Relaxed structures from a DFT study of interstitial H near the interface of amorphous Al2O3 on β-Ga2O3(-201)

They can include metastable forms and reference structures, such as a clean host or a free molecule. Learned potentials proposed many of the starting structures, and made any amorphous part.

A periodic cell (Al48Ga60HO162, charge -1), relaxed in r2SCAN:
271
Lattice="10.5862 0 0 0.3246 10.5813 0 0 0 25.3893" pbc="T T T"
Al 0.485 9.934 0.026
Ga 3.744 6.758 0.075
Ga 6.031 8.719 0.119
O 3.677 4.913 0.188
Ga 7.875 0.145 0.427
Ga 9.929 2.253 0.357
Ga 1.887 4.174 0.622
O 5.509 7.019 0.777
O 7.66 9.071 1.023
O 1.011 2.595 1.15
O 6.294 4.023 1.07
O 0.49 5.478 1.076
O 4.788 9.966 1.062
O 9.619 0.441 1.179
O 6.682 1.43 1.232
O 3.917 1.942 1.231
O 8.457 6.121 1.159
O 2.661 7.62 1.293
O 10.514 8.444 1.304
O 1.858 10.374 1.32
O 8.856 3.358 1.433
Ga 4.435 3.861 1.67
Ga 6.502 5.92 1.98
H 2.752 4.031 2.059
Ga 8.726 7.982 2.17
Ga 3.243 9.226 2.151
Ga 2.06 1.542 2.33
Ga 1.081 7.103 2.251
Ga 5.074 0.816 2.423
Ga 7.292 2.877 2.478
Ga 9.421 4.9 2.499
Ga 10.849 10.015 2.619
O 4.921 5.282 2.954
O 3.344 0.266 3.243
O 7.148 7.348 3.154
O 5.551 2.516 3.293
O 7.673 4.629 3.342
O 9.923 6.668 3.265
O 4.306 8.124 3.403
O 1.498 8.736 3.407
O 2.089 5.896 3.462
O 9.258 9.392 3.459
O 6.466 10.236 3.478
O 0.595 0.925 3.56
O 8.344 1.732 3.595
O 10.548 3.868 3.591
O 2.663 2.687 3.759
Ga 3.797 6.426 3.915
Ga 5.988 8.523 3.993
Ga 7.801 0.071 4.138
Ga 1.717 4.196 4.129
Ga 10.031 2.2 4.164
Ga 3.102 0.659 5.067
Ga 5.321 2.676 5.124
Ga 9.757 6.869 5.13
Ga 7.552 4.758 5.194
Ga 1.383 8.962 5.245
O 4.837 0.991 5.674
O 7.03 3.085 5.735
O 9.252 5.198 5.732
O 3.054 9.507 5.714
O 3.664 6.608 5.837
O 0.84 7.285 5.752
O 6.394 5.961 5.922
O 8.595 8.037 5.947
O 5.851 8.719 5.877
O 7.662 0.251 5.98
O 9.846 2.374 6.011
O 4.201 3.858 5.956
O 1.467 4.48 5.987
O 10.77 10.139 6.015
O 2.022 1.663 6.147
Ga 4.835 5.395 6.935
Ga 1.882 6.226 6.947
Ga 7.029 7.492 6.944
Ga 4.071 8.383 6.878
Ga 6.209 10.505 6.919
Ga 0.452 1.11 7.045
Ga 8.073 2.031 6.984
Ga 2.653 3.252 7.009
Ga 10.275 4.136 6.998
Ga 9.202 9.573 6.984
O 2.517 7.788 7.928
O 9.277 0.775 8.014
O 6.519 1.444 7.986
O 0.869 2.913 8.043
O 8.697 3.57 8.009
O 3.092 5.037 7.998
O 0.327 5.666 8.02
O 5.258 7.139 7.952
O 7.434 9.234 7.973
O 4.695 9.9 7.96
O 3.701 2.211 8.249
O 5.868 4.336 8.218
O 8.053 6.43 8.218
O 10.238 8.523 8.242
O 1.494 0.053 8.289
Ga 3.211 0.509 8.737
Ga 5.395 2.651 8.78
Ga 7.555 4.764 8.799
Ga 9.749 6.845 8.793
Ga 1.363 8.933 8.776
Ga 5.152 7.266 9.815
Ga 7.329 9.374 9.829
Ga 9.175 0.919 9.864
Ga 0.764 3.058 9.881
Ga 2.964 5.162 9.858
O 0.276 1.372 10.439
O 2.468 3.487 10.427
O 4.654 5.606 10.437
O 6.838 7.7 10.418
O 9.012 9.819 10.425
O 5.849 0.001 10.601
O 3.108 0.645 10.618
O 8.021 2.127 10.633
O 10.191 4.256 10.645
O 3.986 8.447 10.604
O 1.234 9.083 10.642
O 5.286 2.786 10.651
O 7.453 4.905 10.671
O 1.808 6.35 10.662
O 9.642 6.997 10.664
Ga 1.342 0.283 11.62
Ga 6.466 1.537 11.637
Ga 4.627 9.99 11.604
Ga 3.521 2.416 11.651
Ga 8.646 3.67 11.663
Ga 5.685 4.542 11.698
Ga 0.24 5.779 11.689
Ga 7.871 6.645 11.7
Ga 2.442 7.88 11.658
Ga 10.067 8.743 11.661
O 1.977 1.813 12.641
O 10.694 10.288 12.635
O 4.725 1.183 12.706
O 6.92 3.313 12.737
O 4.12 3.963 12.665
O 6.311 6.078 12.705
O 8.51 8.183 12.667
O 2.865 9.617 12.662
O 7.504 0.463 12.836
O 9.697 2.595 12.842
O 9.1 5.428 12.776
O 0.668 7.539 12.787
O 5.663 8.925 12.826
O 1.284 4.691 12.855
O 3.448 6.857 12.947
Ga 9.207 0.91 13.344
Ga 0.812 3.008 13.387
Ga 2.957 5.157 13.45
Ga 7.35 9.366 13.404
Ga 5.147 7.283 13.459
Al 2.784 9.747 14.43
Al 4.662 1.223 14.507
Al 6.88 3.395 14.533
Al 9.131 5.507 14.594
Al 0.558 7.65 14.598
O 4.443 10.166 14.932
O 6.29 1.773 14.995
O 1.289 0.266 15.135
O 8.538 3.888 15.078
O 10.768 5.982 15.114
O 9.079 0.993 15.182
O 0.735 2.937 15.219
O 5.662 4.545 15.21
O 2.16 8.25 15.155
O 7.258 9.503 15.247
O 3.521 2.323 15.346
O 2.877 5.062 15.26
O 8.008 6.689 15.316
O 5.33 7.386 15.307
O 9.984 8.764 15.395
Al 6.429 6.085 15.924
Al 1.853 1.732 16.004
Al 7.302 0.685 16.108
Al 4.059 3.908 16.094
Al 9.639 2.748 16.215
Al 5.56 9.067 16.156
Al 10.498 10.368 16.167
Al 1.355 5.162 16.439
Al 8.461 8.301 16.421
O 5.64 0.14 17.047
Al 2.337 8.322 16.965
O 0.106 1.392 17.12
O 7.972 2.267 17.062
O 10.479 4.185 17.192
O 3.948 9.06 17.245
O 8.723 10.212 17.226
O 1.501 6.79 17.332
O 6.752 8.089 17.329
O 2.646 4.174 17.419
O 6.927 5.254 17.395
O 1.042 9.479 17.438
O 2.604 1.048 17.536
O 5.089 3.515 17.66
O 9.313 7.188 17.697
Al 4.091 0.152 17.905
Al 6.973 3.409 18.093
Al 1.076 0.442 18.284
Al 8.212 5.944 18.36
Al 3.801 4.112 18.72
Al 0.331 7.417 18.688
Al 7.811 0.551 18.812
Al 10.232 4.11 18.931
O 8.474 4.259 18.984
Al 6.64 8.281 19.106
O 6.629 1.913 19.157
O 4.37 0.452 19.649
O 4.167 5.566 19.639
O 10.731 5.748 19.566
O 2.116 7.918 19.592
O 7.49 6.813 19.716
O 4.932 8.354 19.685
O 7.558 9.645 19.695
O 1.183 0.178 19.95
O 9.167 0.709 19.873
O 0.492 2.895 19.881
O 10.301 8.608 19.886
O 3.482 2.943 20.001
Al 3.62 7.186 20.093
Al 5.214 2.073 20.264
Al 1.232 9.098 20.836
Al 4.423 9.721 20.779
Al 10.554 1.284 20.904
Al 1.96 3.1 20.874
O 5.825 3.723 20.934
Al 9.069 9.615 20.858
Al 5.023 5.293 21.326
Al 0.362 5.817 21.322
Al 8.003 6.491 21.391
O 1.68 4.665 21.745
O 2.928 9.43 21.747
O 9.262 5.24 21.833
O 4.124 6.879 21.769
O 0.88 7.383 21.94
O 8.651 8.038 21.912
O 10.613 10.242 21.906
O 5.402 1.473 21.955
O 1.596 1.821 21.973
O 6.422 6.222 22.069
O 5.568 9.322 22.054
O 9.524 2.209 22.231
O 8.163 10.567 22.297
Al 6.179 0.073 22.726
Al 5.607 3.131 22.743
O 4.267 4.369 22.708
Al 5.511 7.649 22.796
Al 8.915 3.733 22.891
Al 9.281 0.646 23.213
Al 2.679 4.748 23.311
O 7.208 3.67 23.446
Al 3.107 9.424 23.534
Al 1.751 1.721 23.702
Al 0.96 7.414 23.677
Al 8.639 8.28 23.669
O 6.929 7.972 23.967
O 3.076 0.529 24.098
O 2.149 6.223 24.118
O 4.278 8.171 24.145
O 2.033 3.38 24.232
O 9.873 7.03 24.221
O 1.534 8.975 24.239
O 0.253 1.016 24.363
O 5.293 2.404 24.395
O 9.742 4.125 24.417
O 9.435 9.716 24.385
O 6.228 10.496 24.477
O 8.3 1.658 24.665
Al 4.514 0.952 25.148
Al 6.871 2.844 25.098
Al 9.676 5.639 25.302

A periodic cell (Al48Ga60HO162, charge -1), relaxed in r2SCAN:
271
Lattice="10.5862 0 0 0.3246 10.5813 0 0 0 25.3893" pbc="T T T"
Al 0.482 9.941 0.045
Ga 5.948 8.757 0.091
Ga 3.575 6.735 0.161
Ga 9.868 2.299 0.345
Ga 7.898 0.096 0.493
Ga 1.817 4.17 0.491
O 3.482 4.887 0.748
H 6.875 5.617 0.807
O 5.143 7.311 0.936
O 0.639 5.523 1.005
O 7.616 9.02 1.008
O 0.996 2.646 1.067
O 6.085 3.642 1.139
O 4.727 10.017 1.103
O 9.626 0.492 1.188
O 3.829 1.912 1.223
O 8.83 6.279 1.206
O 6.663 1.257 1.314
O 2.531 7.731 1.283
O 10.514 8.544 1.328
O 1.863 10.438 1.322
O 8.809 3.402 1.423
Ga 4.386 3.738 2.038
Ga 6.21 6.166 2.032
Ga 2.084 1.591 2.231
Ga 1.02 7.163 2.244
Ga 8.73 7.992 2.169
Ga 3.223 9.265 2.161
Ga 5.077 0.785 2.415
Ga 7.242 2.894 2.46
Ga 9.289 4.978 2.514
Ga 10.857 10.11 2.646
O 2.751 3.252 3.111
O 4.901 5.331 3.134
O 7.118 7.398 3.2
O 3.318 0.391 3.318
O 9.946 6.734 3.343
O 5.482 2.487 3.376
O 7.671 4.575 3.414
O 1.499 8.847 3.437
O 9.252 9.456 3.448
O 0.626 1.093 3.5
O 2.061 6.056 3.472
O 4.266 8.209 3.487
O 8.308 1.77 3.61
O 10.506 3.956 3.559
O 6.43 10.262 3.57
Ga 3.76 6.507 3.992
Ga 9.991 2.287 4.127
Ga 1.646 4.367 4.053
Ga 5.977 8.555 4.063
Ga 7.789 0.103 4.154
Ga 3.204 0.511 5.163
Ga 5.385 2.627 5.211
Ga 7.569 4.75 5.226
Ga 9.779 6.881 5.179
Ga 1.394 8.955 5.261
O 4.886 0.953 5.78
O 7.064 3.077 5.811
O 9.265 5.212 5.781
O 0.864 7.295 5.811
O 3.069 9.439 5.806
O 1.5 4.484 5.938
O 3.673 6.603 5.904
O 5.863 8.704 5.947
O 7.691 0.253 6.011
O 2.074 1.71 5.976
O 9.876 2.391 5.995
O 4.236 3.834 5.96
O 6.422 5.952 5.975
O 8.617 8.051 5.983
O 10.799 10.162 6
Ga 0.51 1.134 6.976
Ga 8.114 2.016 7.021
Ga 2.688 3.248 6.971
Ga 10.301 4.134 6.991
Ga 4.866 5.372 6.956
Ga 1.917 6.226 6.978
Ga 7.063 7.479 6.98
Ga 4.107 8.347 6.975
Ga 9.239 9.588 6.995
Ga 6.263 10.473 6.999
O 9.325 0.774 8.014
O 6.563 1.427 8.044
O 0.926 2.895 8
O 8.75 3.555 8.042
O 3.115 5.013 8.002
O 0.367 5.645 8.035
O 5.288 7.114 8.001
O 2.547 7.766 8.008
O 7.468 9.225 8.013
O 4.729 9.879 8.029
O 1.54 0.07 8.234
O 3.723 2.194 8.229
O 5.896 4.318 8.239
O 8.091 6.42 8.245
O 10.272 8.526 8.244
Ga 3.241 0.506 8.766
Ga 5.411 2.637 8.794
Ga 7.589 4.749 8.809
Ga 9.792 6.842 8.798
Ga 1.389 8.961 8.777
Ga 9.194 0.914 9.862
Ga 0.786 3.047 9.851
Ga 2.979 5.153 9.863
Ga 5.171 7.254 9.857
Ga 7.347 9.367 9.865
O 0.301 1.365 10.422
O 2.483 3.474 10.419
O 6.859 7.69 10.443
O 9.035 9.816 10.433
O 4.665 5.59 10.455
O 3.117 0.64 10.632
O 8.036 2.114 10.64
O 10.214 4.241 10.636
O 4.005 8.44 10.631
O 1.255 9.095 10.641
O 6.184 10.573 10.622
O 5.291 2.773 10.662
O 7.47 4.893 10.68
O 1.826 6.341 10.67
O 9.668 6.993 10.667
Ga 1.351 0.281 11.629
Ga 6.478 1.53 11.648
Ga 4.638 9.987 11.629
Ga 3.528 2.411 11.661
Ga 8.664 3.658 11.658
Ga 5.697 4.528 11.71
Ga 0.257 5.768 11.684
Ga 7.89 6.631 11.71
Ga 2.452 7.877 11.664
Ga 10.085 8.737 11.666
O 1.984 1.81 12.646
O 10.705 10.287 12.637
O 4.726 1.171 12.713
O 6.925 3.297 12.739
O 4.126 3.955 12.674
O 6.323 6.066 12.713
O 8.529 8.173 12.673
O 2.869 9.613 12.672
O 7.513 0.451 12.842
O 9.707 2.586 12.839
O 9.114 5.418 12.771
O 0.682 7.539 12.787
O 5.678 8.916 12.839
O 1.293 4.685 12.856
O 3.456 6.851 12.954
Ga 9.214 0.903 13.346
Ga 0.818 3.005 13.388
Ga 7.365 9.353 13.414
Ga 2.964 5.154 13.453
Ga 5.157 7.273 13.462
Al 2.778 9.736 14.44
Al 4.657 1.21 14.513
Al 6.878 3.381 14.534
Al 9.127 5.5 14.589
Al 0.553 7.645 14.6
O 4.438 10.153 14.935
O 6.283 1.761 14.992
O 1.282 0.259 15.138
O 8.536 3.881 15.065
O 10.762 5.975 15.108
O 9.075 0.985 15.182
O 0.731 2.935 15.219
O 5.657 4.531 15.206
O 2.151 8.242 15.164
O 3.514 2.311 15.345
O 2.874 5.056 15.262
O 8 6.679 15.31
O 5.324 7.373 15.31
O 7.258 9.49 15.254
O 9.974 8.758 15.396
Al 6.422 6.072 15.919
Al 1.843 1.727 16.005
Al 7.293 0.682 16.113
Al 4.052 3.896 16.088
Al 9.626 2.742 16.207
Al 5.552 9.053 16.157
Al 10.489 10.362 16.167
Al 1.341 5.15 16.433
Al 8.446 8.294 16.42
O 5.627 0.13 17.041
O 7.956 2.276 17.038
Al 2.322 8.31 16.976
O 0.093 1.387 17.117
O 10.456 4.182 17.181
O 3.934 9.049 17.24
O 8.707 10.211 17.235
O 1.481 6.776 17.33
O 6.74 8.08 17.331
O 2.624 4.151 17.412
O 6.912 5.249 17.394
O 1.024 9.471 17.441
O 2.589 1.04 17.535
O 5.075 3.503 17.652
O 9.294 7.185 17.694
Al 4.075 0.138 17.892
Al 6.959 3.398 18.084
Al 1.059 0.44 18.282
Al 8.197 5.935 18.363
Al 3.784 4.095 18.708
Al 0.307 7.412 18.683
Al 7.783 0.516 18.826
Al 10.199 4.097 18.916
O 8.446 4.244 18.979
O 6.612 1.893 19.138
Al 6.618 8.258 19.108
O 4.352 0.43 19.632
O 4.152 5.549 19.621
O 10.684 5.74 19.55
O 2.094 7.912 19.569
O 7.478 6.799 19.723
O 4.907 8.325 19.668
O 7.533 9.618 19.707
O 1.143 0.174 19.948
O 9.126 0.687 19.894
O 0.446 2.869 19.853
O 10.278 8.583 19.906
O 3.458 2.92 19.983
Al 3.591 7.164 20.078
Al 5.196 2.047 20.243
Al 1.919 3.061 20.82
Al 1.215 9.098 20.826
Al 4.415 9.697 20.763
Al 10.505 1.268 20.917
O 5.797 3.701 20.921
Al 9.041 9.594 20.887
Al 5.019 5.282 21.309
Al 0.312 5.814 21.302
Al 7.976 6.488 21.405
O 1.651 4.654 21.665
O 2.91 9.427 21.72
O 9.23 5.227 21.84
O 4.081 6.842 21.752
O 5.381 1.443 21.921
O 0.915 7.339 21.936
O 8.633 8.023 21.944
O 10.584 10.226 21.917
O 1.543 1.821 21.954
O 5.567 9.284 22.02
O 6.392 6.216 22.061
O 9.476 2.198 22.245
O 8.127 10.548 22.321
Al 6.134 0.049 22.727
Al 5.588 3.098 22.727
O 4.281 4.38 22.723
Al 5.465 7.632 22.806
Al 8.876 3.723 22.918
Al 9.238 0.631 23.238
Al 2.655 4.757 23.162
O 7.169 3.638 23.47
Al 3.084 9.43 23.51
Al 1.708 1.728 23.682
Al 1.002 7.402 23.67
Al 8.617 8.247 23.713
O 6.892 7.92 23.997
O 3.009 0.532 24.08
O 2.076 3.408 24.145
O 2.231 6.182 24.131
O 4.223 8.173 24.092
O 9.922 7.019 24.181
O 1.518 8.975 24.23
O 5.229 2.329 24.337
O 0.212 1.029 24.354
O 9.771 4.12 24.416
O 9.411 9.703 24.413
O 6.103 10.446 24.455
O 8.232 1.628 24.697
Al 6.762 2.764 25.113
Al 4.428 0.937 25.153
Al 9.804 5.655 25.302

A periodic cell (Al48Ga60HO162, net moment 1 μB), relaxed in r2SCAN:
271
Lattice="10.5862 0 0 0.3246 10.5813 0 0 0 25.3893" pbc="T T T"
Al 0.47 9.933 0.019
Ga 5.963 8.704 0.11
Ga 3.657 6.687 0.208
Ga 9.885 2.246 0.323
H 5.406 4.455 0.293
Ga 7.832 0.133 0.397
Ga 1.688 4.24 0.424
O 6.18 4.228 0.84
O 3.402 4.835 0.828
O 5.43 6.968 0.783
O 7.595 9.087 1.04
O 0.961 2.687 1.09
O 0.394 5.509 1.054
O 8.393 6.147 1.14
O 4.764 9.983 1.093
O 9.587 0.474 1.169
O 6.667 1.493 1.245
O 3.867 1.947 1.251
O 8.658 3.363 1.288
O 2.592 7.701 1.278
O 10.486 8.499 1.297
O 1.844 10.431 1.303
Ga 6.432 5.957 2.053
Ga 2.039 1.576 2.223
Ga 1.025 7.187 2.247
Ga 8.693 8.025 2.173
Ga 3.204 9.276 2.172
Ga 4.178 3.751 2.254
Ga 5.041 0.789 2.421
Ga 9.332 4.955 2.443
Ga 7.319 2.784 2.555
Ga 10.828 10.098 2.625
O 4.915 5.308 3.113
O 2.672 3.178 3.233
O 9.877 6.704 3.246
O 7.119 7.372 3.167
O 3.305 0.387 3.294
O 5.496 2.57 3.299
O 7.591 4.602 3.281
O 2.064 6.011 3.4
O 4.285 8.179 3.398
O 1.484 8.826 3.403
O 0.626 1.052 3.487
O 10.455 3.901 3.515
O 9.259 9.419 3.453
O 6.456 10.265 3.495
O 8.369 1.698 3.614
Ga 3.758 6.504 3.982
Ga 5.969 8.549 4.033
Ga 1.567 4.383 4.092
Ga 7.795 0.045 4.194
Ga 10.035 2.237 4.192
Ga 9.724 6.897 5.129
Ga 3.166 0.535 5.163
Ga 5.36 2.658 5.207
Ga 7.527 4.781 5.176
Ga 1.356 8.966 5.253
O 4.883 0.961 5.695
O 7.075 3.078 5.705
O 9.239 5.203 5.687
O 0.831 7.28 5.725
O 3.051 9.436 5.741
O 4.194 3.857 5.924
O 1.445 4.499 5.943
O 6.38 5.976 5.92
O 3.639 6.617 5.872
O 8.582 8.075 5.945
O 5.842 8.726 5.905
O 7.668 0.265 6.014
O 2.031 1.727 5.968
O 9.857 2.4 6.016
O 10.767 10.182 5.981
Ga 4.83 5.393 6.944
Ga 0.485 1.142 7.013
Ga 8.086 2.039 7.023
Ga 2.653 3.263 6.98
Ga 10.258 4.159 6.999
Ga 1.869 6.248 6.97
Ga 7.032 7.497 6.961
Ga 4.076 8.366 6.953
Ga 9.216 9.597 7.009
Ga 6.235 10.493 6.986
O 9.299 0.787 8.017
O 6.522 1.463 7.998
O 0.899 2.913 8.005
O 8.704 3.586 8.012
O 3.082 5.029 7.984
O 0.319 5.675 8.005
O 5.262 7.132 7.974
O 2.508 7.789 7.962
O 7.442 9.238 8
O 4.695 9.904 7.983
O 1.527 0.069 8.225
O 3.706 2.2 8.202
O 5.874 4.328 8.197
O 8.066 6.431 8.208
O 10.257 8.53 8.225
Ga 3.224 0.518 8.773
Ga 5.382 2.66 8.798
Ga 7.552 4.774 8.81
Ga 9.753 6.86 8.805
Ga 1.367 8.967 8.788
Ga 5.162 7.262 9.845
Ga 9.187 0.919 9.875
Ga 0.78 3.054 9.864
Ga 2.969 5.16 9.859
Ga 7.338 9.371 9.864
O 0.299 1.365 10.419
O 2.484 3.477 10.412
O 4.664 5.593 10.434
O 6.853 7.69 10.43
O 9.03 9.814 10.427
O 5.852 0.003 10.611
O 3.112 0.651 10.633
O 8.027 2.125 10.634
O 10.203 4.251 10.632
O 3.995 8.451 10.614
O 1.245 9.101 10.645
O 5.283 2.785 10.66
O 7.457 4.904 10.677
O 1.815 6.35 10.66
O 9.652 7 10.67
Ga 1.346 0.288 11.637
Ga 6.472 1.539 11.646
Ga 4.633 9.992 11.623
Ga 3.524 2.42 11.669
Ga 8.657 3.668 11.658
Ga 5.689 4.54 11.713
Ga 0.25 5.774 11.684
Ga 7.881 6.64 11.719
Ga 2.448 7.88 11.661
Ga 10.076 8.745 11.675
O 10.7 10.293 12.643
O 4.728 1.182 12.717
O 1.981 1.816 12.651
O 6.923 3.308 12.739
O 4.122 3.964 12.676
O 6.316 6.075 12.716
O 8.52 8.182 12.677
O 2.873 9.619 12.669
O 7.51 0.461 12.841
O 9.704 2.594 12.839
O 9.111 5.423 12.778
O 0.68 7.543 12.786
O 5.671 8.923 12.836
O 1.289 4.691 12.855
O 3.454 6.856 12.95
Ga 9.21 0.913 13.348
Ga 0.814 3.012 13.391
Ga 7.357 9.364 13.412
Ga 2.959 5.16 13.456
Ga 5.151 7.282 13.468
Al 2.794 9.742 14.436
Al 4.669 1.221 14.517
Al 6.884 3.391 14.534
Al 9.139 5.5 14.598
Al 0.566 7.648 14.597
O 4.451 10.163 14.947
O 6.297 1.77 15.005
O 8.542 3.88 15.084
O 0.189 5.981 15.118
O 1.297 0.252 15.15
O 9.085 0.993 15.188
O 0.739 2.924 15.222
O 5.665 4.54 15.212
O 2.17 8.243 15.156
O 2.879 5.057 15.267
O 8.015 6.685 15.319
O 5.332 7.383 15.316
O 7.264 9.5 15.255
O 3.527 2.318 15.357
O 9.991 8.762 15.395
Al 6.433 6.08 15.92
Al 1.86 1.724 16.007
Al 7.311 0.679 16.109
Al 4.066 3.906 16.095
Al 9.645 2.736 16.211
Al 5.566 9.063 16.164
Al 10.504 10.361 16.168
Al 1.363 5.164 16.442
Al 8.464 8.301 16.418
Al 2.352 8.316 16.958
O 5.654 0.136 17.066
O 0.113 1.379 17.126
O 7.981 2.252 17.081
O 10.484 4.182 17.183
O 8.731 10.204 17.23
O 1.516 6.79 17.341
O 6.755 8.084 17.334
O 3.957 9.056 17.264
O 2.656 4.183 17.435
O 6.933 5.25 17.393
O 2.612 1.044 17.546
O 1.044 9.456 17.453
O 5.101 3.514 17.664
O 9.318 7.197 17.698
Al 4.101 0.151 17.916
Al 6.98 3.408 18.09
Al 1.085 0.428 18.279
Al 8.216 5.947 18.353
Al 3.823 4.121 18.721
Al 0.336 7.429 18.673
Al 7.807 0.552 18.803
Al 10.228 4.109 18.913
O 8.474 4.262 18.987
Al 6.64 8.279 19.105
O 6.634 1.921 19.177
O 10.728 5.75 19.545
O 2.122 7.91 19.625
O 4.377 0.45 19.668
O 4.192 5.564 19.664
O 7.491 6.81 19.714
O 4.94 8.344 19.716
O 7.557 9.641 19.697
O 1.184 0.173 19.95
O 9.16 0.688 19.878
O 0.478 2.878 19.856
O 10.315 8.583 19.917
O 3.504 2.945 20.003
Al 3.626 7.179 20.111
Al 5.223 2.068 20.28
Al 1.954 3.069 20.812
Al 1.248 9.103 20.842
Al 9.068 9.606 20.848
Al 4.425 9.718 20.794
Al 10.546 1.272 20.887
O 5.826 3.724 20.974
Al 5.05 5.303 21.341
Al 0.358 5.831 21.288
Al 8.006 6.495 21.38
O 1.692 4.662 21.667
O 9.273 5.244 21.821
O 4.104 6.863 21.803
O 2.929 9.436 21.769
O 1.598 1.823 21.948
O 8.657 8.032 21.914
O 10.618 10.236 21.911
O 5.411 1.481 21.984
O 0.931 7.33 21.995
O 6.43 6.242 22.077
O 5.557 9.325 22.087
O 9.532 2.203 22.221
O 8.161 10.546 22.306
Al 6.18 0.073 22.743
Al 5.649 3.139 22.76
O 4.33 4.422 22.796
Al 5.5 7.648 22.82
Al 8.943 3.738 22.859
Al 9.285 0.633 23.195
Al 2.675 4.761 23.165
O 7.255 3.685 23.452
Al 3.122 9.429 23.555
Al 1.758 1.719 23.669
Al 0.996 7.376 23.726
Al 8.637 8.288 23.66
O 6.928 7.97 23.993
O 3.087 0.551 24.102
O 2.085 3.406 24.148
O 2.211 6.131 24.217
O 9.881 7.038 24.221
O 4.283 8.177 24.186
O 1.546 8.956 24.258
O 0.262 1.021 24.353
O 5.347 2.444 24.426
O 9.778 4.136 24.396
O 9.431 9.714 24.394
O 6.23 10.518 24.508
O 8.295 1.622 24.626
Al 4.518 1.012 25.15
Al 6.969 2.854 25.112
Al 9.591 5.659 25.273
